Relaxed crystal structures

NiPt2 (Pnma), relaxed in r2SCAN:
{"group": "Pnma", "cell": {"a": 5.41, "b": 3.86, "c": 8.048}, "sites": [["Ni", "4c", 0.1316, 0.25, 0.0867], ["Pt", "4c", 0.1084, 0.25, 0.7624], ["Pt", "4c", 0.1338, 0.25, 0.4187]]}

NiAg4O (I4/mmm), relaxed in r2SCAN:
{"group": "I4/mmm", "cell": {"a": 2.852, "c": 22.026}, "sites": [["Ni", "2a", 0, 0, 0], ["O", "2b", 0, 0, 0.5], ["Ag", "4e", 0, 0, 0.2019], ["Ag", "4e", 0, 0, 0.3921]]}

NiHg2O (R3m), relaxed in r2SCAN:
{"group": "R3m", "cell": {"a": 3.1, "c": 24.58}, "sites": [["Ni", "3a", 0, 0, 0], ["Hg", "3a", 0, 0, 0.423], ["Hg", "3a", 0, 0, 0.5397], ["O", "3a", 0, 0, 0.6362]]}

NiHg2S (R3m), relaxed in r2SCAN:
{"group": "R3m", "cell": {"a": 3.375, "c": 25.409}, "sites": [["Ni", "3a", 0, 0, 0], ["Hg", "3a", 0, 0, 0.4102], ["Hg", "3a", 0, 0, 0.521], ["S", "3a", 0, 0, 0.6269]]}

NiAg4O (R3m), relaxed in r2SCAN:
{"group": "R3m", "cell": {"a": 2.901, "c": 37.203}, "sites": [["Ni", "3a", 0, 0, 0], ["O", "3a", 0, 0, 0.3573], ["Ag", "3a", 0, 0, 0.417], ["Ag", "3a", 0, 0, 0.8128], ["Ag", "3a", 0, 0, 0.2101], ["Ag", "3a", 0, 0, 0.6076]]}
